Relaxed structures from a DFT study of a Si dangling bond (backed by three Si) near the interface of HfO2/SiO2 on Si(001) (model 2)

They can include metastable forms and reference structures, such as a clean host or a free molecule. Learned potentials proposed many of the starting structures, and made any amorphous part.

A periodic cell (H8Hf66O260Si244), relaxed in HSE06:
578
Lattice="10.8885 10.8885 0 -10.8885 10.8885 0 -0.2638 -0.329 39.0348" pbc="T T T"
O -2.935 7.978 0.213
O 7.953 7.978 0.213
O 2.733 8.067 0.281
O 2.733 18.956 0.281
O -8.215 13.461 0.371
O 2.673 13.461 0.371
Si 1.647 6.892 0.615
Si -1.869 9.17 0.57
Si 9.019 9.17 0.57
Si 1.647 17.78 0.615
Si -1.915 3.434 0.744
Si -4.052 6.877 0.683
Si 6.837 6.877 0.683
Si -9.307 12.31 0.741
Si 1.582 12.31 0.741
Si -3.53 12.51 0.656
Si 7.359 12.51 0.656
Si -1.915 14.322 0.744
Si -7.048 9.184 0.752
Si 3.84 9.184 0.752
Si -7.136 14.596 0.815
Si 3.752 14.596 0.815
Si -0.116 8.019 1.752
Si -0.116 18.907 1.752
Si -2.864 5.236 1.921
Si -5.421 13.401 1.871
Si 5.468 13.401 1.871
Si -2.864 16.124 1.921
Si -0.114 2.525 1.969
Si -8.219 10.722 2.049
Si 2.669 10.722 2.049
Si -0.114 13.413 1.969
Si 2.618 5.307 2.079
Si -5.524 8.025 2.089
Si 5.364 8.025 2.089
Si -2.798 10.751 2.053
Si 8.09 10.751 2.053
Si 2.618 16.195 2.079
Si -1.427 6.63 3.206
Si -1.427 17.518 3.206
Si 1.207 3.936 3.348
Si 1.214 9.337 3.268
Si -6.794 12.082 3.317
Si 4.094 12.082 3.317
Si -4.195 14.802 3.329
Si 1.207 14.825 3.348
Si 6.693 14.802 3.329
Si 1.214 20.225 3.268
Si 4.021 6.623 3.411
Si -4.193 9.426 3.404
Si 6.695 9.426 3.404
Si -1.369 12.029 3.394
Si 9.52 12.029 3.394
Si 4.021 17.512 3.411
Si -2.776 7.994 4.632
Si -8.223 13.455 4.636
Si 2.665 13.455 4.636
Si -2.776 18.882 4.632
Si -0.129 5.305 4.683
Si 2.6 8.006 4.665
Si -0.048 10.67 4.734
Si -2.792 13.436 4.663
Si 8.096 13.436 4.663
Si -5.526 16.134 4.734
Si 5.363 16.134 4.734
Si -0.129 16.194 4.683
Si 2.6 18.894 4.665
Si -0.048 21.559 4.734
Si -5.542 10.746 4.768
Si 5.346 10.746 4.768
Si -1.462 3.921 6.038
Si -4.142 6.636 6.019
Si 1.262 6.641 6.033
Si -9.562 12.073 6.018
Si 1.327 12.073 6.018
Si -1.462 14.809 6.038
Si -4.142 17.525 6.019
Si 1.262 17.53 6.033
Si -1.442 9.33 6.057
Si -6.93 9.355 6.052
Si 3.958 9.355 6.052
Si -4.148 12.105 6.062
Si 6.741 12.105 6.062
Si -6.902 14.793 6.068
Si 3.987 14.793 6.068
Si -1.442 20.218 6.057
Si -0.061 2.548 7.359
Si -2.811 5.281 7.403
Si 2.623 5.286 7.4
Si -5.536 7.983 7.373
Si -0.08 7.981 7.417
Si 5.352 7.983 7.373
Si -8.255 10.722 7.423
Si -2.806 10.715 7.4
Si 2.634 10.722 7.423
Si 8.082 10.715 7.4
Si -0.061 13.436 7.359
Si -5.51 13.453 7.421
Si 5.379 13.453 7.421
Si -2.811 16.169 7.403
Si 2.623 16.175 7.4
Si -0.08 18.869 7.417
Si 1.272 3.913 8.743
Si -4.175 9.336 8.737
Si 6.714 9.336 8.737
Si -6.869 12.074 8.749
Si -1.43 12.088 8.732
Si 4.019 12.074 8.749
Si 9.459 12.088 8.732
Si 1.272 14.801 8.743
Si -1.449 6.625 8.762
Si 3.992 6.64 8.764
Si 1.268 9.352 8.773
Si -4.157 14.825 8.784
Si 6.732 14.825 8.784
Si -1.449 17.513 8.762
Si 3.993 17.529 8.764
Si 1.269 20.24 8.773
Si -0.103 5.255 10.109
Si -2.814 7.983 10.112
Si 2.64 8.007 10.146
Si -5.524 10.697 10.091
Si -0.13 10.691 10.104
Si 5.365 10.697 10.091
Si -8.226 13.451 10.079
Si -2.747 13.474 10.118
Si 2.663 13.451 10.079
Si 8.141 13.474 10.118
Si -0.103 16.144 10.109
Si -5.535 16.177 10.135
Si 5.353 16.177 10.135
Si -2.814 18.872 10.112
Si 2.64 18.895 10.146
Si -0.13 21.579 10.104
Si -9.623 12.076 11.358
Si -4.124 12.062 11.379
Si 1.266 12.076 11.358
Si 6.765 12.062 11.379
Si -4.16 6.639 11.494
Si 1.231 6.623 11.452
Si -1.491 9.34 11.504
Si -6.867 9.375 11.502
Si 4.021 9.375 11.502
Si -6.874 14.788 11.48
Si 4.015 14.788 11.48
Si -4.16 17.528 11.494
Si 1.231 17.512 11.452
Si -1.491 20.229 11.504
Si -1.413 3.941 11.556
Si -1.413 14.829 11.556
Si 0.024 2.515 12.806
Si 2.604 5.272 12.784
Si -2.856 10.745 12.834
Si 8.033 10.745 12.834
Si -8.303 10.774 12.754
Si 2.586 10.774 12.754
Si -5.44 13.385 12.754
Si 0.024 13.403 12.806
Si 5.448 13.385 12.754
Si 2.604 16.161 12.784
Si -2.838 5.297 12.919
Si -0.146 7.945 12.852
Si -5.468 8.033 12.867
Si 5.42 8.033 12.867
Si -2.838 16.185 12.919
Si -0.146 18.833 12.852
Si -1.397 1.183 14.108
Si 4.003 6.624 14.089
Si 1.261 9.361 14.082
Si -6.917 12.138 14.076
Si -1.397 12.071 14.108
Si 3.972 12.138 14.076
Si 4.003 17.513 14.089
Si 1.261 20.249 14.082
Si 1.38 3.845 14.223
Si -4.155 14.702 14.228
Si 1.38 14.733 14.223
Si 6.733 14.702 14.228
Si -1.542 6.691 14.348
Si -4.224 9.481 14.31
Si 6.664 9.481 14.31
Si -1.542 17.579 14.348
Si -5.926 15.782 15.304
Si 4.962 15.782 15.304
Si -0.345 4.93 15.368
Si -8.083 8.171 15.361
Si 2.805 8.171 15.361
Si -0.237 10.537 15.427
Si -7.493 13.999 15.413
Si 3.395 13.999 15.413
Si -0.345 15.819 15.368
Si -0.237 21.426 15.427
Si -2.505 2.663 15.537
Si -6.013 10.541 15.529
Si 4.876 10.541 15.529
Si -2.505 13.551 15.537
Si -2.605 8.463 15.685
Si 8.283 8.463 15.685
O -1.459 3.862 15.894
O -7.017 9.297 15.887
O 3.871 9.297 15.887
O -1.459 14.75 15.894
O -1.355 9.468 15.997
O -1.355 20.356 15.997
O 2.081 7.479 16.641
H -10.475 11.172 16.606
H 0.413 11.172 16.606
O 2.081 18.367 16.641
H 5.268 5.244 16.719
O 0.445 5.35 16.707
H 5.268 16.133 16.719
O 0.445 16.239 16.707
O -2.835 12.788 16.937
O 8.054 12.788 16.937
O -5.833 11.287 16.975
O 5.056 11.287 16.975
O -7.094 13.593 16.982
O 3.795 13.593 16.982
O -3.32 8.324 17.171
O 7.569 8.324 17.171
Si 1.186 6.483 17.522
Si 1.186 17.372 17.522
Si -6.24 12.567 17.896
Si 4.649 12.567 17.896
O 0.018 7.354 18.211
O 0.018 18.243 18.211
Si -3.279 12.346 18.434
Si 7.61 12.346 18.434
O 2.132 5.637 18.534
O -3.311 10.709 18.497
O 7.578 10.709 18.497
O 2.132 16.526 18.534
Si -3.311 9.099 18.603
Si 7.577 9.099 18.603
O -4.804 12.947 18.587
O 6.085 12.947 18.587
O -6.986 7.421 19.076
O 3.903 7.421 19.076
O -7.296 12.372 19.138
O 3.592 12.372 19.138
O -2.005 8.594 19.428
O -6.748 9.952 19.394
O 4.14 9.952 19.394
O -2.005 19.483 19.428
O -2.242 2.026 19.546
O -4.57 8.544 19.493
O 6.318 8.544 19.493
O -2.242 12.915 19.546
Si -0.549 7.898 19.606
Si -0.549 18.787 19.606
Si 3.071 6.184 19.712
Si 3.071 17.072 19.712
Si -6.142 8.543 19.871
Si 4.747 8.543 19.871
Si -7.261 11.213 20.232
Si 3.627 11.213 20.232
O 4.169 5.16 20.263
O 0.564 8.778 20.305
O 4.169 16.048 20.263
O 0.564 19.666 20.305
O -0.423 3.797 20.575
O -0.93 6.596 20.562
O -0.423 14.685 20.575
O -0.93 17.485 20.562
Si -1.244 2.393 20.806
O -4.115 5.797 20.775
Si -1.244 13.282 20.806
O -4.115 16.686 20.775
O 2.019 6.573 20.911
O 2.019 17.461 20.911
O -0.16 1.149 20.997
O -8.67 10.774 20.951
O 2.219 10.774 20.951
O -0.16 12.038 20.997
Si -5.477 15.998 21.294
Si 5.411 15.998 21.294
O -6.647 8.372 21.421
O 4.242 8.372 21.421
O -6.307 11.56 21.473
O 4.581 11.56 21.473
Hf -2.633 6.71 21.692
Hf 1.952 8.511 21.727
O -5.318 14.451 21.684
O 5.57 14.451 21.684
Hf -2.633 17.599 21.692
Hf 1.952 19.399 21.727
Hf 0.239 5.24 21.826
O -3.904 10.473 21.752
O 6.984 10.473 21.752
Hf 0.239 16.129 21.826
Si -9.878 11.435 21.924
Si 1.01 11.435 21.924
O -2.112 2.44 22.182
O -2.112 13.329 22.182
O -1.796 8.653 22.263
O -1.796 19.542 22.263
Si -5.213 11.101 22.525
Si 5.675 11.101 22.525
O -4.076 7.949 22.639
O 6.813 7.949 22.639
Si -3.207 9.349 22.698
Si 7.681 9.349 22.698
O -10.212 10.021 22.7
O 0.676 10.021 22.7
O -1.695 5.446 22.796
O -5.814 5.751 22.806
O 5.075 5.751 22.806
O -1.695 16.335 22.796
O -9.234 12.477 22.93
O 1.654 12.477 22.93
O 0.572 7.363 22.981
O 0.572 18.252 22.981
O -0.009 3.723 23.077
O 2.027 5.026 23.134
O -0.009 14.611 23.077
O 2.027 15.914 23.134
O -7.972 8.184 23.526
O 2.917 8.184 23.526
O -4.837 12.371 23.471
O 6.052 12.371 23.471
Hf -5.971 7.723 23.633
Hf 4.917 7.723 23.633
Hf -5.485 14.424 23.62
Hf 5.404 14.424 23.62
O -5.526 9.97 23.672
O 5.363 9.97 23.672
Hf -1.775 3.325 23.924
Hf -1.775 14.214 23.924
Hf -0.507 8.858 24.042
Hf -0.507 19.746 24.042
Hf 1.613 3.195 24.13
O -2.815 10.02 24.116
O 8.074 10.02 24.116
Hf 1.613 14.083 24.13
O -3.691 3.982 24.276
O -7.209 13.706 24.323
O 3.679 13.706 24.323
O -3.691 14.87 24.276
Hf 1.96 6.563 24.476
Hf 1.96 17.452 24.476
O -1.929 7.719 24.981
O -1.929 18.608 24.981
O -0.13 2.414 25.213
O 3.817 6.555 25.187
Hf -4.21 11.283 25.239
Hf 6.679 11.283 25.239
O -0.13 13.302 25.213
O 3.817 17.443 25.187
O -4.745 7.517 25.287
O 6.144 7.517 25.287
O -2.621 12.747 25.27
O 8.267 12.747 25.27
O 0.653 5.228 25.369
O 0.058 10.246 25.437
O 0.653 16.116 25.369
O 0.058 21.135 25.437
O 0.657 7.826 25.616
O 0.657 18.715 25.616
O -1.793 4.483 25.91
O -5.667 15.265 25.862
O 5.221 15.265 25.862
O -1.793 15.372 25.91
O 2.044 3.335 26.149
Hf -0.914 6.34 26.132
O -5.061 12.855 26.142
O 5.828 12.855 26.142
O 2.044 14.223 26.149
Hf -0.914 17.228 26.132
Hf -1.081 0.834 26.298
Hf -1.081 11.723 26.298
Hf -3.714 3.603 26.399
Hf -3.372 8.562 26.429
Hf 7.517 8.562 26.429
Hf -6.963 13.64 26.423
Hf 3.925 13.64 26.423
Hf -3.714 14.491 26.399
O -5.18 10.043 26.451
O 5.708 10.043 26.451
O -2.676 10.493 26.559
O 8.212 10.493 26.559
Hf -5.716 6.297 26.767
Hf 5.172 6.297 26.767
Hf 0.223 3.706 27.029
Hf 0.223 14.595 27.029
O -7.794 8.799 27.234
O 3.094 8.799 27.234
Hf -9.692 9.422 27.174
Hf 1.197 9.422 27.174
O -7.541 11.871 27.273
O 3.348 11.871 27.273
O -4.045 5.23 27.535
O -1.912 7.561 27.48
O -4.045 16.119 27.535
O -1.913 18.45 27.48
O -1.151 2.323 27.689
O -1.151 13.211 27.689
O -4.598 7.773 27.832
O 6.291 7.773 27.832
O 0.071 0.06 27.892
O -0.196 5.537 27.872
O 0.071 10.949 27.892
O -0.196 16.425 27.872
Hf -6.399 10.131 28.139
Hf 4.489 10.131 28.139
O 3.834 6.211 28.262
O -3.652 13.687 28.307
O 7.236 13.687 28.307
O -7.015 14.398 28.329
O 3.873 14.398 28.329
O 3.834 17.099 28.262
O 1.114 2.723 28.539
O 0.748 7.996 28.48
O 1.113 13.612 28.539
O 0.748 18.884 28.48
O -4.425 10.125 29.081
O 6.464 10.125 29.081
O -8.57 10.03 29.212
O 2.319 10.03 29.212
Hf -7.988 12.79 29.182
Hf 2.9 12.79 29.182
Hf -0.965 7.113 29.303
Hf -8.167 7.727 29.285
Hf 2.722 7.727 29.285
Hf -0.965 18.001 29.303
O -6.278 11.731 29.44
O 4.61 11.731 29.44
Hf -0.371 1.378 29.457
Hf -3.72 4.492 29.526
Hf -0.371 12.266 29.457
Hf -3.72 15.381 29.526
O -6.421 8.616 29.64
O 4.467 8.616 29.64
Hf -4.28 12.162 29.58
Hf 6.608 12.162 29.58
O -2.271 11.655 29.662
O 8.618 11.655 29.662
O -2.018 5.442 29.767
O -2.018 16.33 29.767
Hf -4.473 8.138 29.865
Hf 6.416 8.138 29.865
Hf 4.135 4.793 30.018
O -4.951 6.036 29.992
O 5.938 6.036 29.992
Hf 4.135 15.682 30.018
O -2.337 8.428 30.079
O -2.337 19.316 30.079
O -5.236 14.092 30.267
O 5.653 14.092 30.267
O 2.72 6.051 30.536
O -9.377 12.14 30.498
O 1.512 12.14 30.498
O 2.72 16.94 30.536
O 2.9 3.283 30.816
O -0.384 10.487 30.817
O 10.505 10.487 30.817
O 2.9 14.171 30.816
O -0.39 2.842 31.047
O -0.163 6.427 31.012
O -0.39 13.73 31.047
O -0.163 17.316 31.012
O 1.809 8.228 31.105
O 1.809 19.117 31.105
Hf -9.254 10.197 31.201
Hf 1.635 10.197 31.201
Hf -2.363 10.314 31.261
Hf 8.526 10.314 31.261
O -3.04 3.794 31.368
O -3.04 14.682 31.368
O -3.886 11.994 31.517
O 7.003 11.994 31.517
Hf -1.191 4.707 31.583
Hf -1.191 15.596 31.583
O -4.105 9.175 31.68
O 6.784 9.175 31.68
Hf 1.385 2.727 32.03
Hf 1.385 13.615 32.03
O -7.513 10.386 32.085
O 3.376 10.386 32.085
O -5.932 15.649 32.143
O 4.956 15.649 32.143
Hf 1.547 6.527 32.267
Hf -4.75 13.767 32.321
Hf 6.139 13.767 32.321
Hf 1.547 17.416 32.267
O 0.798 4.579 32.493
O 0.798 15.468 32.493
O -5.535 7.444 32.644
O 5.353 7.444 32.644
O -9.744 11.645 32.926
O 1.144 11.645 32.926
O -6.217 12.523 32.873
O 4.672 12.523 32.873
Si -4.708 8.749 33.137
Si 6.181 8.749 33.137
Si -6.149 6.016 33.179
Si 4.739 6.016 33.179
O -2.034 10.342 33.235
O 8.855 10.342 33.235
O -1.879 5.361 33.297
Si -6.693 11.049 33.291
Si 4.195 11.049 33.291
O -1.879 16.249 33.297
O 3.172 6.226 33.379
O 3.172 17.114 33.379
O 0.576 7.59 33.616
O 0.576 18.478 33.616
O -5.562 9.975 33.751
O 5.327 9.975 33.751
O -3.492 8.439 34.17
O 7.396 8.439 34.17
O -4.331 14.214 34.187
O 6.557 14.214 34.187
O 1.594 2.629 34.403
Si -9.206 11.826 34.443
Si 1.682 11.826 34.443
O 1.594 13.518 34.403
O -5.277 5.763 34.503
O 5.611 5.763 34.503
Si -2.342 9.535 34.605
Si 8.547 9.535 34.605
O -7.718 11.257 34.573
O 3.17 11.257 34.573
Si -1.647 5.14 34.866
Si -1.647 16.028 34.866
O -0.694 3.815 35.027
O -0.694 14.704 35.027
Si 0.03 7.639 35.114
Si 0.03 18.528 35.114
Si -4.493 4.541 35.212
O -0.98 8.903 35.231
Si -4.493 15.43 35.212
O -0.98 19.791 35.231
Si 0.803 3.569 35.55
O -0.865 6.363 35.54
Si 0.803 14.458 35.55
O -0.865 17.252 35.54
O -10.12 11.293 35.649
O 0.769 11.293 35.649
O -3.013 4.969 35.697
O -3.013 15.858 35.697
O 1.628 4.906 35.789
O -2.983 10.394 35.838
O 7.905 10.394 35.838
O 1.628 15.794 35.789
O 1.321 7.542 36.129
O 1.321 18.43 36.129
O -5.404 15.145 36.514
O 5.485 15.145 36.514
Si 1.927 6.172 36.77
Si 1.927 17.06 36.77
O 0.736 2.662 36.882
O 0.735 13.55 36.882
Si 0.241 1.122 37.013
O 3.543 6.176 36.959
Si 0.241 12.01 37.013
O 3.543 17.065 36.959
O -1.356 1.066 37.114
O -1.356 11.955 37.114
Si -2.536 10.86 37.313
Si 8.353 10.86 37.313
Si 4.687 5.183 37.562
Si 4.687 16.072 37.562
O -3.759 11.563 38.137
O 7.13 11.563 38.137
O 1.145 5.888 38.177
O -1.903 9.636 38.192
O 8.986 9.636 38.192
O 1.145 16.777 38.177
O -10.019 11.341 38.334
O 0.869 11.341 38.334
H -1.805 3.491 38.395
O -5.126 6.058 38.395
O 5.762 6.058 38.395
H -1.805 14.379 38.395
O 3.953 4.111 38.495
O 3.954 14.999 38.495
H -6.685 9.448 38.577
H 4.203 9.448 38.577
